Relaxed crystal structures

Sc5ZrCu4 (P4/mmm), relaxed in r2SCAN:
{"group": "P4/mmm", "cell": {"a": 3.225, "c": 17.607}, "sites": [["Sc", "1a", 0, 0, 0], ["Sc", "2g", 0, 0, 0.1843], ["Sc", "2g", 0, 0, 0.3698], ["Zr", "1d", 0.5, 0.5, 0.5], ["Cu", "2h", 0.5, 0.5, 0.0915], ["Cu", "2h", 0.5, 0.5, 0.2767]]}

Sc3AsTe2 (R-3m), relaxed in r2SCAN:
{"group": "R-3m", "cell": {"a": 4.021, "c": 30.52}, "sites": [["Sc", "3b", 0, 0, 0.5], ["Sc", "6c", 0, 0, 0.3794], ["As", "3a", 0, 0, 0], ["Te", "6c", 0, 0, 0.225]]}
